Relaxed surfaces of Ni2ZrSn (Fm-3m)

Miller indices refer to the conventional cell with roughly a = 6.3 Å. A slab's termination, or an adsorbate's site, needn't be the most stable one. Unless it was free, the lattice is the bulk crystal's, which may come from another functional.

A (110) slab (8 Ni, 4 Sn and 4 Zr atoms), relaxed in RPBE:
16
Lattice="4.5009 0 0 0 6.3652 0 0 0 21.7513" pbc="T T F"
Sn 0 3.183 7.335
Zr 0 0 7.447
Ni 2.25 1.536 7.715
Ni 2.25 4.829 7.715
Ni 0 1.515 9.577
Ni 0 4.85 9.577
Zr 2.25 3.183 9.76
Sn 2.25 0 9.871
Sn 0 3.183 11.88
Zr 0 0 11.991
Ni 2.25 1.668 12.174
Ni 2.25 4.698 12.174
Ni 0 1.647 14.037
Ni 0 4.718 14.037
Zr 2.25 3.183 14.305
Sn 2.25 0 14.416

A (110) slab with C added as an adsorbate (1 C, 16 Ni, 8 Sn and 8 Zr atoms), relaxed in RPBE with the first 16 atoms held:
33
Lattice="4.5009 6.3652 0 -4.5009 6.3652 0 0 0 21.7513" pbc="T T F"
Sn 0 3.183 6.085
Sn 0 9.548 6.085
Zr 0 0 6.197
Zr 0 6.365 6.197
Ni -2.25 4.829 6.465
Ni 2.25 4.829 6.465
Ni -2.25 7.901 6.465
Ni 2.25 7.901 6.465
Ni 0 1.515 8.327
Ni 0 4.85 8.327
Ni 0 7.88 8.327
Ni 0 11.215 8.327
Zr -2.25 3.183 8.51
Zr 2.25 3.183 8.51
Sn -2.25 6.365 8.621
Sn 2.25 6.365 8.621
Sn 0 3.183 10.685
Zr 0 6.374 10.725
Sn 0 9.548 10.687
Zr 0 12.722 10.725
Ni -2.239 4.682 10.894
Ni 2.239 4.682 10.894
Ni -2.262 8.049 10.894
Ni 2.262 8.049 10.894
Ni 0 7.927 12.793
Ni 0 11.169 12.793
Ni 0 1.348 12.989
Ni 0 5.018 12.989
Zr -2.179 3.183 13.091
Zr 2.179 3.183 13.091
Sn -2.25 6.365 13.125
Sn 2.25 6.365 13.125
C 0 3.183 13.497

A (110) slab (16 Ni, 8 Sn and 8 Zr atoms), relaxed in RPBE with the first 16 atoms held:
32
Lattice="4.5009 6.3652 0 -4.5009 6.3652 0 0 0 21.7513" pbc="T T F"
Sn 0 3.183 6.085
Sn 0 9.548 6.085
Zr 0 0 6.197
Zr 0 6.365 6.197
Ni -2.25 4.829 6.465
Ni 2.25 4.829 6.465
Ni -2.25 7.901 6.465
Ni 2.25 7.901 6.465
Ni 0 1.515 8.327
Ni 0 4.85 8.327
Ni 0 7.88 8.327
Ni 0 11.215 8.327
Zr -2.25 3.183 8.51
Zr 2.25 3.183 8.51
Sn -2.25 6.365 8.621
Sn 2.25 6.365 8.621
Sn 0 3.183 10.634
Sn 0 9.548 10.634
Zr 0 0 10.745
Zr 0 6.365 10.745
Ni -2.25 4.707 10.928
Ni 2.25 4.707 10.928
Ni -2.251 8.023 10.928
Ni 2.251 8.023 10.928
Ni 0 1.651 12.791
Ni 0 4.714 12.791
Ni 0 8.018 12.791
Ni 0 11.078 12.791
Zr -2.25 3.183 13.054
Zr 2.25 3.183 13.054
Sn -2.25 6.365 13.165
Sn 2.25 6.365 13.165

A (110) slab with O added as an adsorbate (16 Ni, 1 O, 8 Sn and 8 Zr atoms), relaxed in RPBE with the first 16 atoms held:
33
Lattice="4.5009 6.3652 0 -4.5009 6.3652 0 0 0 21.7513" pbc="T T F"
Sn 0 3.183 6.085
Sn 0 9.548 6.085
Zr 0 0 6.197
Zr 0 6.365 6.197
Ni -2.25 4.829 6.465
Ni 2.25 4.829 6.465
Ni -2.25 7.901 6.465
Ni 2.25 7.901 6.465
Ni 0 1.515 8.327
Ni 0 4.85 8.327
Ni 0 7.88 8.327
Ni 0 11.215 8.327
Zr -2.25 3.183 8.51
Zr 2.25 3.183 8.51
Sn -2.25 6.365 8.621
Sn 2.25 6.365 8.621
Sn 0 3.183 10.588
Zr 0 6.435 10.715
Sn 0 9.548 10.722
Zr 0 12.661 10.715
Ni -2.195 4.636 10.992
Ni 2.195 4.636 10.992
Ni -2.306 8.096 10.992
Ni 2.306 8.095 10.992
Ni 0 1.369 12.75
Ni 0 4.998 12.751
Ni 0 8.01 12.86
Ni 0 11.087 12.86
Sn -2.251 6.366 13.134
Sn 2.25 6.366 13.134
Zr -2.009 3.183 13.175
Zr 2.008 3.183 13.175
O -0.001 3.183 13.909
